Relaxed point defects in Sr3P2H4 (C2/m)

Each is one defect in a periodic cell, named by the atoms that it adds and removes. Nearby atoms may have rearranged, and its site needn't be the most stable one. Unless it was free, the lattice is the bulk crystal's, which may come from another functional.

P in place of one H atom (H31P17Sr24, charge -2), relaxed in r2SCAN+rVV10:
72
Lattice="-7.1235 -8.9884 0.0012 7.1235 -8.9884 -0.0012 5.3509 0 10.8758" pbc="T T T"
Sr -0.017 -13.532 0.018
Sr 3.564 -11.246 0.018
Sr -7.102 -8.988 0.028
Sr -0.038 -8.988 0.049
Sr 3.564 -6.731 0.018
Sr -0.017 -4.445 0.018
H -3.344 -8.988 0.947
H 3.884 -13.452 1.399
H 0.279 -11.281 1.354
H 3.83 -8.988 1.366
H 0.279 -6.696 1.354
H 3.884 -4.525 1.399
H 0.327 -15.807 1.477
H 0.327 -2.17 1.477
P -4.541 -8.989 1.747
P 2.53 -13.431 1.886
P -1.059 -11.248 1.889
P 2.501 -8.988 1.914
P -1.059 -6.729 1.89
P 2.529 -4.547 1.886
P 6.1 -11.206 1.965
P 6.1 -6.771 1.965
Sr 1.595 -15.605 3.81
Sr 5.057 -13.445 3.778
Sr 1.41 -11.208 3.773
Sr -2.301 -8.988 3.816
Sr 4.96 -8.989 3.758
Sr 1.41 -6.768 3.773
Sr 5.057 -4.532 3.778
Sr 1.595 -2.372 3.81
H 4.077 -15.518 4.527
H 4.078 -2.458 4.527
H 0.305 -13.323 4.583
H 3.872 -11.182 4.601
H 0.407 -8.988 4.598
H 3.871 -6.795 4.601
H 0.305 -4.654 4.583
P 9.308 -8.989 5.256
H 5.083 -8.988 6.239
H 1.417 -15.225 6.268
H 5.002 -13.395 6.265
H 1.464 -11.21 6.287
H -1.944 -8.988 6.306
H 1.464 -6.767 6.287
H 5.002 -4.582 6.265
H 1.42 -2.754 6.266
Sr 3.688 -15.902 6.961
Sr 3.688 -2.075 6.961
Sr 0.266 -13.372 7.105
Sr 3.901 -11.273 7.108
Sr 0.328 -8.988 7.102
Sr 3.9 -6.703 7.108
Sr 0.267 -4.605 7.105
Sr 7.412 -8.988 7.309
P 2.876 -8.988 8.934
P 2.849 -13.516 8.981
P 6.381 -11.293 9.03
P -0.756 -11.203 8.991
P -0.756 -6.774 8.991
P 6.38 -6.683 9.03
P 2.849 -4.461 8.981
P 9.964 -8.988 9.158
H 4.987 -15.771 9.386
H 1.486 -13.488 9.445
H 1.527 -8.988 9.43
H 1.486 -4.489 9.445
H 4.987 -2.206 9.386
H 5.035 -11.267 9.534
H 5.034 -6.709 9.535
H 8.604 -8.988 9.624
Sr 1.786 -11.268 10.86
Sr 1.786 -6.709 10.86

P in place of one H atom (H31P17Sr24, charge +3, atomic moments summing to 0.5 μB), loosely relaxed in r2SCAN+rVV10:
72
Lattice="-7.1235 -8.9884 0.0012 7.1235 -8.9884 -0.0012 5.3509 0 10.8758" pbc="T T T"
H 0.232 -15.802 0.967
H 3.962 -13.325 1.439
H 0.233 -11.123 1.435
H 3.804 -9.001 1.368
H 0.291 -6.81 1.41
H 3.936 -4.481 1.418
H 0.307 -2.265 1.427
P 2.592 -13.41 1.862
P -1.11 -11.281 1.929
P 6.073 -11.261 1.911
P 2.452 -8.989 1.87
P -4.779 -8.686 1.938
P -1.052 -6.722 1.919
P 2.574 -4.513 1.883
P 6.504 -6.947 2.121
H -4.223 -9.875 2.51
P 7.559 -8.671 2.985
Sr 5.082 -13.494 3.813
Sr 1.411 -11.216 3.785
Sr 4.712 -9.136 3.793
Sr -2.015 -8.948 3.823
Sr 1.465 -6.756 3.776
Sr 5.03 -4.485 3.827
Sr 1.441 -2.55 3.823
Sr 1.772 -15.23 4.014
H 3.831 -2.201 4.524
H 3.853 -11.288 4.613
H 0.375 -8.984 4.601
H 3.998 -6.786 4.552
H 0.368 -4.557 4.646
H 4.054 -15.702 4.668
H 0.325 -13.394 4.668
H 8.486 -11.121 6.208
H 5.098 -9.04 6.2
H 1.481 -15.734 6.346
H 5.017 -13.485 6.306
H 1.457 -11.24 6.299
H -2.09 -8.988 6.297
H 1.458 -6.749 6.278
H 4.985 -4.458 6.281
Sr 3.884 -11.269 7.129
Sr 0.357 -8.99 7.117
Sr 3.898 -6.734 7.1
Sr 3.887 -2.207 7.081
Sr 3.96 -15.739 7.181
Sr 0.324 -13.458 7.177
Sr 7.446 -8.953 7.156
Sr 0.327 -4.523 7.157
P 2.873 -4.443 8.944
P -0.698 -11.249 8.978
P 6.409 -11.204 8.971
P 2.834 -8.982 9.005
P 9.939 -8.97 8.976
P 6.389 -6.747 8.982
P 2.894 -13.529 9.05
P -0.701 -6.76 9.082
H 5.059 -2.389 9.412
H 5.054 -15.667 9.524
H 1.53 -13.522 9.51
H 5.054 -11.186 9.458
H 1.472 -8.951 9.474
H 8.59 -9.002 9.473
H 5.037 -6.745 9.474
H 1.531 -4.437 9.468
Sr 5.293 -0.131 10.696
Sr 5.467 -13.373 10.835
Sr 1.844 -11.273 10.796
Sr 8.903 -11.206 10.829
Sr 1.897 -6.644 10.806
Sr 5.312 -8.982 10.87
Sr 8.838 -6.772 10.855
Sr 5.385 -4.52 10.862

P in place of one H atom (H31P17Sr24, charge -1, atomic moments summing to 0.5 μB), loosely relaxed in r2SCAN+rVV10:
72
Lattice="-7.1235 -8.9884 0.0012 7.1235 -8.9884 -0.0012 5.3509 0 10.8758" pbc="T T T"
Sr -3.573 -11.235 0.023
Sr -0.014 -8.988 0.018
Sr 7.12 -8.988 0.01
Sr -3.573 -6.741 0.023
H 3.896 -13.428 1.386
H 0.269 -11.241 1.352
H 3.851 -8.988 1.361
H 0.269 -6.736 1.352
H 3.896 -4.549 1.386
H 0.328 -15.798 1.455
H -3.317 -8.988 1.544
H 0.328 -2.179 1.455
P 2.537 -13.405 1.855
P -1.061 -11.236 1.905
P 6.097 -11.221 1.928
P 2.512 -8.988 1.883
P 6.097 -6.756 1.928
P -1.061 -6.741 1.905
P 2.537 -4.572 1.855
P -4.696 -8.989 1.977
Sr 4.973 -8.988 3.722
Sr 1.537 -15.464 3.809
Sr 5.064 -13.435 3.769
Sr 1.431 -11.198 3.765
Sr -2.161 -8.989 3.842
Sr 1.43 -6.779 3.765
Sr 5.064 -4.542 3.769
Sr 1.537 -2.514 3.809
H 4.049 -15.483 4.523
H 4.05 -2.494 4.523
H 0.329 -13.328 4.606
H 3.883 -11.186 4.597
H 0.386 -8.988 4.606
H 3.883 -6.791 4.597
H 0.328 -4.649 4.606
P 9.31 -8.989 4.952
H 5.106 -8.988 6.201
H 1.337 -15.383 6.318
H 4.99 -13.427 6.274
H 1.468 -11.195 6.284
H -1.97 -8.988 6.306
H 1.468 -6.782 6.284
H 4.99 -4.549 6.274
H 1.339 -2.595 6.317
Sr 3.737 -15.847 6.945
Sr 3.737 -2.13 6.945
Sr 0.276 -13.388 7.129
Sr 3.903 -11.254 7.113
Sr 0.326 -8.988 7.126
Sr 3.903 -6.722 7.113
Sr 0.276 -4.589 7.129
Sr 7.466 -8.988 7.182
P 2.848 -13.489 8.974
P 6.388 -11.255 8.991
P -0.756 -11.205 9
P 2.852 -8.988 8.992
P 9.962 -8.989 9.038
P -0.756 -6.772 9
P 6.387 -6.721 8.991
P 2.848 -4.488 8.974
H 4.988 -15.756 9.399
H 4.988 -2.221 9.399
H 1.494 -13.466 9.462
H 5.047 -11.239 9.513
H 1.493 -8.988 9.467
H 8.605 -8.989 9.515
H 5.047 -6.738 9.514
H 1.494 -4.511 9.462
Sr 8.922 -11.237 10.845
Sr 8.922 -6.74 10.845
Sr 5.339 -13.504 10.873
Sr 5.339 -4.473 10.873

H in place of one Sr atom (H33P16Sr23, charge -1), loosely relaxed in r2SCAN+rVV10:
72
Lattice="-7.1235 -8.9884 0.0012 7.1235 -8.9884 -0.0012 5.3509 0 10.8758" pbc="T T T"
Sr -0.03 -4.5 0.001
Sr -3.549 -6.79 0.052
H 3.833 -9.05 1.281
H 0.281 -15.762 1.427
H 3.818 -13.45 1.375
H 0.282 -6.613 1.385
H 3.852 -4.501 1.379
H 0.276 -2.236 1.407
H 0.234 -11.242 1.462
P -4.697 -9.005 1.839
P 2.501 -9.012 1.818
H -3.268 -8.889 1.827
P 2.462 -13.471 1.856
P 6.04 -11.226 1.875
P -1.033 -6.838 1.936
P 6.038 -6.678 1.863
P 2.5 -4.521 1.872
P -1.104 -11.212 1.995
H -1.03 -9.848 2.379
Sr 1.461 -15.763 3.767
Sr 5.019 -13.511 3.76
Sr 1.538 -11.248 3.83
Sr 4.945 -8.985 3.752
Sr 1.449 -6.798 3.769
Sr 1.472 -2.22 3.767
Sr 4.949 -4.57 3.851
H 0.309 -13.486 4.579
H 3.92 -11.261 4.588
H 7.367 -8.98 4.605
H 3.884 -6.757 4.605
H 0.358 -4.489 4.563
H 3.574 -15.175 4.749
H 3.654 -2.724 4.722
H 1.376 -9.026 4.88
H 5.084 -13.419 6.285
H 1.409 -11.376 6.308
H 4.972 -9.005 6.27
H 8.475 -6.803 6.296
H 1.377 -6.65 6.291
H 5.044 -4.597 6.32
H 1.36 -2.193 6.29
H -2.098 -8.991 6.415
Sr 3.894 -15.756 7.043
Sr 0.327 -13.533 7.095
Sr 3.86 -11.243 7.083
Sr 0.325 -8.999 7.072
Sr 7.419 -8.992 7.085
Sr 3.828 -6.779 7.094
Sr 0.34 -4.461 7.073
Sr 3.883 -2.221 7.059
P 9.945 -8.986 8.948
P 2.853 -13.485 8.971
P -0.734 -11.271 8.957
P 6.365 -11.226 8.981
P 2.832 -9.016 8.979
P 6.374 -6.75 8.96
P -0.698 -6.725 8.957
P 2.838 -4.506 8.958
H 5.064 -15.773 9.422
H 5.037 -2.252 9.444
H 1.499 -13.478 9.456
H 5.014 -11.236 9.477
H 1.481 -8.974 9.467
H 8.606 -8.987 9.477
H 5.028 -6.702 9.461
H 1.489 -4.551 9.458
Sr 5.39 -13.534 10.781
Sr 8.901 -11.254 10.83
Sr 5.36 -8.933 10.831
Sr 1.71 -11.215 10.861
Sr -1.777 -8.987 10.853
Sr 8.896 -6.738 10.85

H in place of one Sr atom (H33P16Sr23, charge -3), loosely relaxed in r2SCAN+rVV10:
72
Lattice="-7.1235 -8.9884 0.0012 7.1235 -8.9884 -0.0012 5.3509 0 10.8758" pbc="T T T"
Sr -0.043 -8.991 0.028
H 0.278 -15.855 1.339
H 3.865 -13.482 1.338
H 0.299 -11.424 1.334
H 3.854 -8.991 1.269
H 0.298 -6.568 1.319
H 3.867 -4.496 1.341
H 0.276 -2.123 1.336
P -4.734 -8.992 1.714
H -3.298 -8.988 1.712
P 2.507 -13.456 1.815
P 6.041 -11.208 1.792
P 2.512 -8.99 1.781
P 6.041 -6.773 1.791
P 2.508 -4.525 1.813
P -1.025 -11.241 1.875
P -1.022 -6.741 1.871
Sr 1.484 -15.776 3.7
Sr 5.012 -13.475 3.722
Sr 1.439 -11.196 3.738
Sr 4.944 -8.989 3.691
Sr 1.441 -6.781 3.737
Sr 5.011 -4.509 3.727
Sr 1.481 -2.209 3.701
H 0.359 -13.54 4.497
H 3.897 -11.234 4.518
H 7.373 -8.988 4.547
H 3.898 -6.746 4.518
H 0.353 -4.442 4.495
H 3.593 -15.18 4.734
H 3.569 -2.834 4.753
H 1.455 -8.989 4.931
H -2.004 -9.002 5.796
H 5.124 -13.346 6.21
H 1.414 -11.42 6.225
H 8.48 -11.114 6.218
H 4.967 -8.99 6.204
H 8.494 -6.864 6.219
H 1.414 -6.557 6.223
H 5.133 -4.639 6.214
Sr 3.98 -15.937 7.017
Sr 0.376 -13.597 7.007
Sr 3.832 -11.234 7.012
Sr 3.831 -6.743 7.012
Sr 0.376 -4.383 7.004
Sr 3.979 -2.052 7.022
Sr 0.185 -8.991 7.084
Sr 7.385 -8.989 7.055
H -2.174 -8.991 8.103
P 2.882 -13.534 8.878
P -0.609 -11.398 8.898
P 6.346 -11.211 8.922
P 2.832 -8.99 8.915
P 9.852 -8.991 8.916
P 6.346 -6.77 8.922
P -0.609 -6.582 8.897
P 2.881 -4.448 8.882
H 5.156 -15.635 9.367
H 1.531 -13.473 9.369
H 4.997 -11.274 9.412
H 1.494 -8.99 9.436
H 8.46 -8.991 9.407
H 4.998 -6.704 9.411
H 1.528 -4.508 9.368
H 5.157 -2.343 9.373
Sr -1.792 -8.988 10.557
Sr 5.339 -13.496 10.823
Sr 8.876 -11.222 10.774
Sr 8.878 -6.758 10.773
Sr 5.34 -4.484 10.824
Sr 1.822 -11.225 10.855
Sr 1.822 -6.757 10.856

H in place of one P atom (H33P15Sr24, charge +2), loosely relaxed in r2SCAN+rVV10:
72
Lattice="-7.1235 -8.9884 0.0012 7.1235 -8.9884 -0.0012 5.3509 0 10.8758" pbc="T T T"
Sr 0.02 -13.496 0.012
Sr 3.539 -11.25 0.005
Sr 3.535 -6.741 0.002
Sr 0.021 -4.5 0.011
H 0.334 -15.751 1.385
H 3.875 -13.494 1.441
H 0.247 -11.145 1.411
H 3.854 -8.991 1.383
H 0.224 -6.88 1.409
H 3.872 -4.509 1.444
H 0.335 -2.244 1.386
H -3.38 -8.915 1.466
H -4.124 -9.013 1.642
P 2.512 -13.588 1.892
P -1.1 -11.232 1.91
P 6.116 -11.223 1.916
P 2.509 -8.996 1.896
P -1.121 -6.768 1.907
P 6.114 -6.775 1.914
P 2.511 -4.401 1.895
Sr 5.009 -13.518 3.763
Sr 1.487 -11.257 3.763
Sr 5.021 -8.998 3.752
Sr 1.482 -6.74 3.761
Sr 5.015 -4.478 3.761
Sr 1.354 -15.606 3.884
Sr -1.956 -9.002 3.851
Sr 1.357 -2.386 3.883
H 3.779 -15.936 4.516
H 7.686 -9 4.518
H 3.779 -2.061 4.516
H 0.322 -13.467 4.623
H 3.94 -11.277 4.569
H 0.395 -8.997 4.607
H 3.935 -6.716 4.566
H 0.315 -4.53 4.622
H 5.021 -8.996 6.236
H 1.398 -15.686 6.323
H 4.979 -13.58 6.251
H 1.453 -11.238 6.272
H -2.051 -8.997 6.31
H 1.453 -6.755 6.268
H 4.984 -4.413 6.252
H 1.398 -2.31 6.326
Sr 3.876 -15.775 7.088
Sr 0.305 -13.443 7.131
Sr 3.904 -11.258 7.073
Sr 0.367 -8.996 7.125
Sr 7.428 -8.996 7.099
Sr 3.904 -6.734 7.071
Sr 0.302 -4.553 7.131
Sr 3.879 -2.216 7.089
P 2.879 -4.455 8.945
P 2.876 -13.532 8.951
P 6.389 -11.262 8.969
P -0.703 -11.193 9.036
P 2.839 -8.994 9.011
P 9.902 -8.995 8.952
P -0.711 -6.801 9.031
P 6.385 -6.735 8.97
H 1.515 -13.575 9.424
H 1.518 -4.398 9.413
H 5.049 -15.675 9.473
H 5.04 -11.264 9.475
H 1.478 -9.001 9.492
H 8.556 -8.998 9.456
H 5.037 -6.738 9.477
H 5.056 -2.317 9.478
Sr 1.894 -11.36 10.73
Sr 1.885 -6.621 10.713
Sr 5.363 -9.002 10.843
Sr 12.275 -8.997 10.774

One H vacancy (H63P32Sr48, charge -1), relaxed in r2SCAN+rVV10:
143
Lattice="-8.8962 4.4942 10.8782 -14.2471 -4.4942 0.0024 5.3509 -8.9884 10.8758" pbc="T T T"
Sr -14.176 -4.495 0.109
H -6.768 -2.182 1.426
P -11.695 -4.495 1.914
P -8.126 -2.235 1.902
Sr -12.77 -6.644 3.729
Sr -9.266 -4.495 3.688
Sr -12.769 -2.346 3.73
Sr -5.661 -2.253 3.794
Sr -2.108 -0.002 3.787
H -10.308 -6.771 4.606
H -6.748 -4.496 4.603
H -3.227 -2.258 4.621
H -10.307 -2.217 4.607
H -6.777 -0.002 4.611
H -13.992 -4.496 4.663
H -9.238 -8.995 6.291
H -12.801 -6.719 6.283
H -5.687 -6.743 6.295
H -16.402 -4.504 6.308
H -9.262 -4.496 6.27
H -2.125 -4.495 6.299
H -12.794 -2.274 6.281
H -5.696 -2.25 6.296
H -9.241 0.005 6.29
H -5.692 2.244 6.286
Sr -6.79 -8.994 7.115
Sr -10.361 -6.732 7.087
Sr -3.24 -6.742 7.109
Sr -13.928 -4.493 7.114
Sr -6.814 -4.493 7.094
Sr 0.337 -4.476 7.092
Sr -17.483 -2.253 7.113
Sr -10.358 -2.256 7.086
Sr -3.251 -2.241 7.112
Sr -13.909 -0.019 7.09
Sr -6.791 0.005 7.116
P -18.506 0.001 8.941
P -7.836 -11.235 8.991
P -11.401 -8.985 8.978
P -4.279 -9 8.986
P -14.974 -6.744 8.986
P -7.849 -6.742 8.98
P -0.717 -6.736 8.972
P -11.402 -4.494 8.988
P -4.292 -4.495 8.983
P -14.962 -2.246 8.983
P -7.851 -2.247 8.983
P -11.4 -0.004 8.976
P -4.288 0.011 8.993
P -7.836 2.246 8.993
H -9.188 -11.274 9.485
H -12.755 -8.992 9.465
H -5.624 -9.037 9.495
H -9.202 -6.748 9.471
H -2.067 -6.743 9.468
H -12.755 -4.493 9.478
H -5.642 -4.496 9.481
H -2.078 -2.25 9.477
H -16.313 -2.243 9.476
H -9.204 -2.24 9.473
H -19.846 0.001 9.464
H -12.753 0.002 9.466
H -5.631 0.047 9.508
H -9.188 2.285 9.486
Sr -8.887 -9.002 10.89
Sr -1.776 -8.992 10.876
Sr -5.339 -6.757 10.886
Sr -12.453 -6.744 10.882
Sr 1.797 -6.746 10.882
Sr -16.027 -4.492 10.882
Sr -8.893 -4.494 10.884
Sr -1.777 -4.497 10.882
Sr -12.456 -2.242 10.886
Sr -5.34 -2.233 10.887
Sr -16.028 0.002 10.895
Sr -8.891 0.013 10.893
Sr -12.453 2.248 10.887
Sr -5.324 -11.322 10.953
Sr -19.57 -2.16 10.957
H -8.631 -11.24 12.312
H -12.162 -8.991 12.299
H -5.047 -9.009 12.276
H 2.085 -8.979 12.302
H -15.721 -6.744 12.295
H -8.59 -6.746 12.296
H -1.475 -6.741 12.292
H -12.146 -4.505 12.303
H -5.038 -4.494 12.29
H -15.662 -2.313 12.304
H -8.592 -2.244 12.301
H -12.15 0.003 12.305
H -5.049 0.021 12.279
H -8.633 2.253 12.317
P -9.99 -11.207 12.792
P -13.515 -8.985 12.789
P -6.389 -8.984 12.797
P 0.728 -8.989 12.782
P -9.942 -6.737 12.79
P -2.826 -6.74 12.787
P -13.501 -4.496 12.788
P -6.386 -4.495 12.792
P -17.019 -2.262 12.782
P -9.945 -2.252 12.792
P -2.825 -2.25 12.788
P -13.505 -0.004 12.79
P -6.391 -0.005 12.799
P -9.992 2.217 12.794
Sr -10.988 -8.989 14.668
Sr -3.878 -9.004 14.659
Sr -7.426 -6.752 14.671
Sr -14.56 -6.736 14.667
Sr -0.313 -6.748 14.665
Sr -18.127 -4.481 14.662
Sr -10.989 -4.493 14.671
Sr -3.875 -4.495 14.669
Sr -14.556 -2.243 14.672
Sr -7.428 -2.237 14.671
Sr -10.997 0.001 14.671
H -12.123 -11.227 15.486
H -8.553 -8.969 15.476
H -12.106 -6.732 15.481
H -4.98 -6.741 15.482
H -15.668 -4.492 15.487
H -8.538 -4.492 15.486
H -1.423 -4.492 15.48
H -12.106 -2.253 15.494
H -4.981 -2.248 15.483
H -8.567 -0.02 15.485
H -11.002 -8.988 17.164
H -14.579 -6.737 17.164
H -7.44 -6.743 17.169
H -11.002 -4.486 17.17
H -3.89 -4.494 17.162
H -7.446 -2.244 17.17
Sr -15.686 -8.99 18
Sr -12.121 -6.742 17.987
Sr -4.989 -6.739 17.99
Sr -8.552 -4.496 17.983
Sr -4.992 -2.251 17.99
P -9.601 -6.744 19.848
P -6.035 -4.495 19.875
H -10.952 -6.742 20.343
H -7.395 -4.496 20.35
